Relaxed structures from a DFT study of the reaction Zr* + 2 AlCl3(g) → [2 Al in Zr's place, with 2 Cl adsorbed]* + ZrCl4(g) at a top Zr atom (originally bonded to 6 O) on bare monoclinic ZrO2(-111)

They can include metastable forms and reference structures, such as a clean host or a free molecule. Learned potentials proposed many of the starting structures, and made any amorphous part.

A slab (Al2Cl2O72Zr35), relaxed in r2SCAN+rVV10 with the first 36 atoms held:
111
Lattice="11.9703 0 0 -4.9808 11.1149 0 0 0 27.5" pbc="T T F"
O 8.003 3.232 6
O 2.352 6.937 6
O -3.298 10.642 6
O 10.682 0.442 6.446
O 5.031 4.147 6.446
O -0.619 7.852 6.446
O 4.436 0.532 6.537
O -1.214 4.237 6.537
O 5.106 7.942 6.537
O 8.232 0.659 6.926
Zr 9.528 2.347 6.899
O 2.582 4.364 6.926
Zr 3.877 6.052 6.899
O -3.069 8.069 6.926
Zr -1.773 9.757 6.899
O 1.8 2.027 7.142
O 8.12 5.732 7.142
O 2.47 9.437 7.142
Zr 3.832 2.599 7.155
Zr -1.819 6.304 7.155
Zr 4.501 10.009 7.155
Zr 6.307 0.128 7.431
Zr 0.589 0.353 7.428
Zr 0.657 3.833 7.431
Zr 6.909 4.058 7.428
Zr 6.976 7.538 7.431
Zr 1.258 7.763 7.428
O 5.876 2.143 7.948
O 0.226 5.848 7.948
O 6.546 9.553 7.948
O -0.562 2.257 8.149
O 5.758 5.962 8.149
O 0.108 9.667 8.149
O 8.593 3.098 8.498
O 2.943 6.803 8.498
O -2.708 10.508 8.498
O 3.792 3.008 9.126
O -1.878 6.675 9.14
O 4.451 10.371 9.138
O 6.697 0.234 9.509
O 1.043 3.914 9.507
O 7.37 7.621 9.522
O 0.264 0.305 9.726
O 6.564 4.016 9.744
O 0.913 7.726 9.724
Zr 6.201 9.473 10.046
O 4.235 0.477 10.094
Zr 5.549 2.077 10.058
Zr -0.123 5.785 10.057
O -1.379 4.158 10.234
O 4.919 7.88 10.189
Zr -0.28 2.283 10.261
Zr 6.067 5.995 10.33
Zr 0.396 9.709 10.291
O 9.728 1.725 10.548
Zr 8.612 3.603 10.534
Zr 2.96 7.335 10.513
Zr -2.66 11.01 10.47
Zr 2.801 3.871 10.727
O 4.114 5.439 10.67
O -1.545 9.137 10.681
Zr 8.438 0.169 10.761
Zr -2.864 7.505 10.787
O 2.468 9.328 11.039
O 1.82 1.91 11.058
O 8.147 5.581 11.103
O 7.302 2.012 11.31
O 1.646 5.695 11.277
O -4.001 9.411 11.31
O 4.455 2.864 11.658
O -1.129 6.585 11.668
O 5.25 10.365 11.667
O 0.463 10.484 12.235
O -0.282 2.459 12.299
O 6.182 6.633 12.303
O 2.586 0.023 12.616
O 9.078 3.601 12.723
O 3.333 7.365 12.657
O 8.078 0.083 12.845
O 2.383 3.831 12.869
O -3.155 7.502 12.905
O 0.878 7.764 12.98
Zr 1.531 1.794 13.196
O 6.492 3.976 13.154
Zr 2.143 9.337 13.29
Zr 2.079 5.87 13.364
Zr -3.605 9.527 13.37
Zr 7.645 2.129 13.489
Al 10.518 2.868 13.539
Zr 7.883 5.527 13.516
Zr 4.532 3.408 13.596
Zr -1.033 7.298 13.593
Zr 5.212 10.655 13.645
O 0.321 0.238 13.833
Zr 5.203 7.265 13.886
O 6.499 8.961 13.926
Zr -0.478 11.072 13.871
O 5.751 1.675 14.01
O 9.644 1.46 14.123
O 3.962 5.401 14.211
O -1.696 9.214 14.21
O 3.273 1.827 14.315
O 4.003 9.151 14.326
O -2.055 5.722 14.457
O 0.483 6.012 14.618
O -0.305 3.396 14.7
O 0.982 10.052 14.729
O 6.699 6.336 14.823
Al -0.706 4.923 15.394
Cl 8.025 3.53 15.593
Cl -0.814 5.175 17.475

A slab (Al2Cl2O72Zr35), relaxed in r2SCAN+rVV10 with the first 36 atoms held:
111
Lattice="11.9703 0 0 -4.9808 11.1149 0 0 0 27.5" pbc="T T F"
O 8.003 3.232 6
O 2.352 6.937 6
O -3.298 10.642 6
O 10.682 0.442 6.446
O 5.031 4.147 6.446
O -0.619 7.852 6.446
O 4.436 0.532 6.537
O -1.214 4.237 6.537
O 5.106 7.942 6.537
O 8.232 0.659 6.926
Zr 9.528 2.347 6.899
O 2.582 4.364 6.926
Zr 3.877 6.052 6.899
O -3.069 8.069 6.926
Zr -1.773 9.757 6.899
O 1.8 2.027 7.142
O 8.12 5.732 7.142
O 2.47 9.437 7.142
Zr 3.832 2.599 7.155
Zr -1.819 6.304 7.155
Zr 4.501 10.009 7.155
Zr 6.307 0.128 7.431
Zr 0.589 0.353 7.428
Zr 0.657 3.833 7.431
Zr 6.909 4.058 7.428
Zr 6.976 7.538 7.431
Zr 1.258 7.763 7.428
O 5.876 2.143 7.948
O 0.226 5.848 7.948
O 6.546 9.553 7.948
O -0.562 2.257 8.149
O 5.758 5.962 8.149
O 0.108 9.667 8.149
O 8.593 3.098 8.498
O 2.943 6.803 8.498
O -2.708 10.508 8.498
O 3.772 2.988 9.141
O -1.878 6.653 9.135
O 4.451 10.358 9.129
O 6.691 0.236 9.508
O 1.043 3.911 9.522
O 7.371 7.617 9.517
O 0.265 0.317 9.718
O 6.566 4.017 9.745
O 0.9 7.712 9.731
Zr 5.521 2.085 10.04
Zr 6.211 9.466 10.041
O 4.242 0.474 10.132
Zr -0.096 5.781 10.065
O 4.928 7.881 10.211
Zr -0.289 2.281 10.281
O -1.376 4.15 10.253
Zr 6.051 6.008 10.34
Zr 0.407 9.7 10.306
Zr 8.622 3.612 10.519
Zr 2.951 7.315 10.532
Zr -2.664 11.007 10.467
O 9.71 1.732 10.559
O 4.105 5.428 10.617
Zr 8.439 0.131 10.728
O -1.544 9.131 10.659
Zr 2.79 3.888 10.78
Zr -2.853 7.518 10.753
O 2.468 9.308 11.022
O 1.812 1.906 11.073
O 8.126 5.578 11.106
O 7.284 2.017 11.303
O 1.654 5.689 11.306
O -3.997 9.421 11.289
O -1.148 6.567 11.648
O 5.28 10.404 11.628
O 4.506 2.91 11.682
O 6.13 6.545 12.345
O 0.464 10.42 12.264
O -0.313 2.416 12.357
O 2.586 0.001 12.609
O 3.352 7.357 12.643
O 8.074 0.031 12.781
O 9.03 3.596 12.754
O 2.329 3.793 12.917
O -3.162 7.52 12.853
O 0.863 7.735 12.996
Zr 1.555 1.762 13.191
Zr 7.618 2.029 13.357
Zr 7.815 5.605 13.442
Zr 2.156 9.269 13.356
Zr -3.61 9.512 13.367
O 6.596 3.887 13.528
Zr 2.103 5.888 13.487
Al 10.461 2.85 13.564
Zr 4.539 3.33 13.643
Zr -1.06 7.248 13.567
Zr 5.245 10.692 13.602
O 0.331 0.235 13.875
O 6.496 8.946 13.857
Zr -0.472 10.998 13.903
O 4.106 5.265 14.037
Zr 5.121 7.261 13.984
O 5.788 1.58 14.054
O 9.499 1.487 14.183
O -1.705 9.176 14.218
O 3.285 1.763 14.34
O 4.08 9.247 14.259
O -2.23 5.719 14.477
O 0.302 5.872 14.466
O 6.701 6.369 14.84
O 0.994 10.017 14.769
O -0.55 3.35 14.872
Al -0.873 4.937 15.412
Cl 2.765 7.181 15.625
Cl -0.965 5.394 17.46

A slab (Al2Cl2O72Zr35), relaxed in r2SCAN+rVV10 with the first 36 atoms held:
111
Lattice="11.9703 0 0 -4.9808 11.1149 0 0 0 27.5" pbc="T T F"
O 8.003 3.232 6
O 2.352 6.937 6
O -3.298 10.642 6
O 10.682 0.442 6.446
O 5.031 4.147 6.446
O -0.619 7.852 6.446
O 4.436 0.532 6.537
O -1.214 4.237 6.537
O 5.106 7.942 6.537
O 8.232 0.659 6.926
Zr 9.528 2.347 6.899
O 2.582 4.364 6.926
Zr 3.877 6.052 6.899
O -3.069 8.069 6.926
Zr -1.773 9.757 6.899
O 1.8 2.027 7.142
O 8.12 5.732 7.142
O 2.47 9.437 7.142
Zr 3.832 2.599 7.155
Zr -1.819 6.304 7.155
Zr 4.501 10.009 7.155
Zr 6.307 0.128 7.431
Zr 0.589 0.353 7.428
Zr 0.657 3.833 7.431
Zr 6.909 4.058 7.428
Zr 6.976 7.538 7.431
Zr 1.258 7.763 7.428
O 5.876 2.143 7.948
O 0.226 5.848 7.948
O 6.546 9.553 7.948
O -0.562 2.257 8.149
O 5.758 5.962 8.149
O 0.108 9.667 8.149
O 8.593 3.098 8.498
O 2.943 6.803 8.498
O -2.708 10.508 8.498
O 3.772 2.977 9.138
O -1.868 6.696 9.141
O 4.46 10.377 9.129
O 6.686 0.231 9.506
O 1.053 3.91 9.513
O 7.384 7.625 9.513
O 6.561 4.014 9.729
O 0.913 7.724 9.731
O 0.264 0.305 9.765
Zr 5.52 2.067 10.046
Zr -0.094 5.776 10.039
O -1.409 4.181 10.127
Zr 6.245 9.472 10.06
O 4.222 0.479 10.162
O 4.936 7.881 10.179
Zr -0.28 2.3 10.297
Zr 6.046 6.003 10.272
Zr 0.39 9.717 10.315
Zr 8.625 3.617 10.484
Zr 2.966 7.338 10.505
O 9.728 1.731 10.598
O 4.109 5.44 10.632
O -1.541 9.125 10.647
Zr -2.688 11.001 10.553
Zr 8.45 0.134 10.719
Zr 2.798 3.857 10.755
Zr -2.839 7.532 10.798
O 2.464 9.325 11.036
O 8.107 5.6 11.055
O 1.775 1.912 11.162
O 7.279 1.996 11.29
O 1.677 5.701 11.272
O -3.986 9.358 11.343
O 5.21 10.325 11.64
O 4.542 2.943 11.668
O -1.106 6.54 11.662
O -0.318 2.855 12.259
O 6.145 6.524 12.316
O 0.467 10.413 12.286
O 8.915 3.66 12.639
O 3.416 7.395 12.645
O -2.363 11.046 12.673
O 8.122 0.074 12.834
O 2.449 3.87 12.875
O -3.119 7.392 12.965
O 0.939 7.667 13.045
Zr 7.625 2.071 13.339
Zr 7.769 5.56 13.303
Zr 2.134 9.335 13.319
Zr 1.373 1.919 13.354
Zr 2.22 5.871 13.366
O 0.178 0.291 13.471
Zr -3.508 9.505 13.515
Al 10.48 3.215 13.555
Zr 4.511 3.355 13.638
O 6.547 3.9 13.556
Zr -0.91 7.055 13.594
Zr 5.205 10.738 13.598
Zr 5.235 7.331 13.921
O 6.5 9.004 13.882
O 5.757 1.583 14.003
O -1.451 8.933 13.994
Zr -0.537 10.993 13.955
O 9.581 1.704 14.115
O 3.266 1.874 14.268
O -1.697 5.004 14.313
O 4.037 5.423 14.255
O 4.026 9.195 14.34
O 0.075 3.048 14.671
O 0.691 5.871 14.709
O 6.785 6.383 14.778
O 1.017 10.021 14.769
Al -0.285 4.595 15.418
Cl -2.901 10.624 15.738
Cl -0.604 4.72 17.482

A slab (Al2Cl2O72Zr35), relaxed in r2SCAN+rVV10 with the first 36 atoms held:
111
Lattice="11.9703 0 0 -4.9808 11.1149 0 0 0 27.5" pbc="T T F"
O 8.003 3.232 6
O 2.352 6.937 6
O -3.298 10.642 6
O 10.682 0.442 6.446
O 5.031 4.147 6.446
O -0.619 7.852 6.446
O 4.436 0.532 6.537
O -1.214 4.237 6.537
O 5.106 7.942 6.537
O 8.232 0.659 6.926
Zr 9.528 2.347 6.899
O 2.582 4.364 6.926
Zr 3.877 6.052 6.899
O -3.069 8.069 6.926
Zr -1.773 9.757 6.899
O 1.8 2.027 7.142
O 8.12 5.732 7.142
O 2.47 9.437 7.142
Zr 3.832 2.599 7.155
Zr -1.819 6.304 7.155
Zr 4.501 10.009 7.155
Zr 6.307 0.128 7.431
Zr 0.589 0.353 7.428
Zr 0.657 3.833 7.431
Zr 6.909 4.058 7.428
Zr 6.976 7.538 7.431
Zr 1.258 7.763 7.428
O 5.876 2.143 7.948
O 0.226 5.848 7.948
O 6.546 9.553 7.948
O -0.562 2.257 8.149
O 5.758 5.962 8.149
O 0.108 9.667 8.149
O 8.593 3.098 8.498
O 2.943 6.803 8.498
O -2.708 10.508 8.498
O 3.792 3.008 9.126
O -1.878 6.675 9.14
O 4.451 10.372 9.138
O 6.698 0.234 9.509
O 1.043 3.914 9.507
O 7.37 7.622 9.521
O 0.264 0.306 9.726
O 6.564 4.017 9.744
O 0.913 7.726 9.724
Zr 6.202 9.474 10.046
O 4.235 0.477 10.094
Zr 5.549 2.077 10.058
Zr -0.123 5.785 10.057
O -1.38 4.159 10.232
O 4.919 7.881 10.187
Zr -0.281 2.284 10.263
Zr 6.067 5.995 10.33
Zr 0.396 9.709 10.291
Zr 8.612 3.604 10.535
Zr 2.96 7.335 10.513
Zr -2.66 11.01 10.469
O 9.729 1.726 10.552
Zr 2.802 3.871 10.727
O 4.114 5.439 10.67
O -1.545 9.137 10.68
Zr 8.438 0.169 10.761
Zr -2.864 7.506 10.786
O 2.469 9.328 11.038
O 1.821 1.909 11.057
O 8.147 5.581 11.102
O 7.303 2.012 11.309
O 1.647 5.695 11.277
O -4.001 9.412 11.31
O 4.455 2.863 11.657
O -1.129 6.585 11.667
O 5.25 10.364 11.666
O 0.463 10.483 12.236
O -0.276 2.473 12.303
O 6.182 6.634 12.302
O 2.589 0.021 12.615
O 9.078 3.604 12.723
O 3.333 7.366 12.656
O 8.077 0.082 12.844
O 2.384 3.831 12.869
O -3.156 7.504 12.903
O 0.878 7.764 12.977
Zr 1.536 1.792 13.192
O 6.492 3.976 13.153
Zr 2.143 9.336 13.29
Zr 2.078 5.87 13.362
Zr -3.605 9.527 13.37
Zr 7.645 2.129 13.488
Al 10.519 2.872 13.542
Zr 7.882 5.528 13.514
Zr 4.532 3.408 13.596
Zr -1.033 7.299 13.591
Zr 5.212 10.655 13.644
O 0.321 0.24 13.829
Zr 5.202 7.265 13.886
O 6.5 8.962 13.927
Zr -0.477 11.071 13.872
O 5.751 1.675 14.01
O 9.644 1.46 14.117
O 3.962 5.402 14.21
O -1.697 9.213 14.213
O 3.274 1.826 14.315
O 4.004 9.15 14.325
O -2.061 5.728 14.456
O 0.479 6.011 14.613
O -0.323 3.401 14.719
O 0.983 10.05 14.73
O 6.698 6.335 14.822
Al -0.716 4.933 15.399
Cl 8.024 3.528 15.593
Cl -0.825 5.234 17.474

A slab (Al2Cl2O72Zr35), relaxed in r2SCAN+rVV10 with the first 36 atoms held:
111
Lattice="11.9703 0 0 -4.9808 11.1149 0 0 0 27.5" pbc="T T F"
O 8.003 3.232 6
O 2.352 6.937 6
O -3.298 10.642 6
O 10.682 0.442 6.446
O 5.031 4.147 6.446
O -0.619 7.852 6.446
O 4.436 0.532 6.537
O -1.214 4.237 6.537
O 5.106 7.942 6.537
O 8.232 0.659 6.926
Zr 9.528 2.347 6.899
O 2.582 4.364 6.926
Zr 3.877 6.052 6.899
O -3.069 8.069 6.926
Zr -1.773 9.757 6.899
O 1.8 2.027 7.142
O 8.12 5.732 7.142
O 2.47 9.437 7.142
Zr 3.832 2.599 7.155
Zr -1.819 6.304 7.155
Zr 4.501 10.009 7.155
Zr 6.307 0.128 7.431
Zr 0.589 0.353 7.428
Zr 0.657 3.833 7.431
Zr 6.909 4.058 7.428
Zr 6.976 7.538 7.431
Zr 1.258 7.763 7.428
O 5.876 2.143 7.948
O 0.226 5.848 7.948
O 6.546 9.553 7.948
O -0.562 2.257 8.149
O 5.758 5.962 8.149
O 0.108 9.667 8.149
O 8.593 3.098 8.498
O 2.943 6.803 8.498
O -2.708 10.508 8.498
O 3.775 2.956 9.133
O -1.886 6.644 9.134
O 4.434 10.353 9.138
O 6.692 0.216 9.517
O 1.036 3.912 9.513
O 7.37 7.612 9.514
O 0.25 0.314 9.743
O 6.57 4.001 9.75
O 0.91 7.726 9.714
Zr -0.109 5.782 10.039
Zr 6.202 9.481 10.046
Zr 5.559 2.067 10.061
O 4.252 0.473 10.2
O 4.932 7.873 10.189
Zr -0.29 2.312 10.332
O -1.397 4.184 10.279
Zr 6.061 5.984 10.3
Zr 0.386 9.703 10.285
Zr 2.977 7.332 10.5
Zr -2.684 11.001 10.481
O 9.741 1.709 10.574
Zr 8.612 3.563 10.557
O 4.115 5.419 10.609
O -1.585 9.149 10.572
Zr 2.809 3.853 10.73
Zr 8.439 0.137 10.774
Zr -2.859 7.544 10.758
O 1.78 1.884 11.091
O 8.14 5.555 11.117
O 2.427 9.301 11.079
O 1.676 5.706 11.241
O 7.302 1.981 11.335
O -4.012 9.401 11.302
O 4.512 2.901 11.647
O -1.053 6.759 11.609
O 5.229 10.339 11.659
O 6.107 6.541 12.299
O 0.366 10.172 12.324
O -0.223 2.793 12.361
O 3.257 7.326 12.616
O -2.441 11.096 12.633
O 8.087 0.042 12.838
O 9.075 3.498 12.775
O 2.444 3.757 12.846
O -3.176 7.496 12.852
Zr 1.446 1.783 13.209
Zr 2.039 5.785 13.325
O 6.524 3.874 13.38
Zr 7.788 5.51 13.391
Zr 2.094 9.251 13.377
Zr -3.616 9.486 13.387
Zr 7.692 2.041 13.538
O 0.101 5.245 13.544
Zr 4.503 3.316 13.612
Al -1.163 3.93 13.552
Zr -1.109 7.052 13.591
Zr 5.181 10.57 13.667
O 0.229 0.215 13.765
O 0.934 7.57 13.764
O 5.734 1.574 13.919
Zr 5.144 7.189 13.907
O 6.468 8.904 13.919
Zr -0.526 10.968 13.927
O 3.936 5.345 14.235
O -2.238 5.49 14.174
O 3.23 1.77 14.328
O -1.747 9.14 14.262
O 3.973 9.052 14.333
O 9.382 1.114 14.597
O 6.674 6.303 14.801
O 1.017 10.118 14.797
O -0.661 3.039 14.967
Al 10.135 2.146 15.81
Cl 8.161 3.267 15.976
Cl 10.713 1.091 17.537
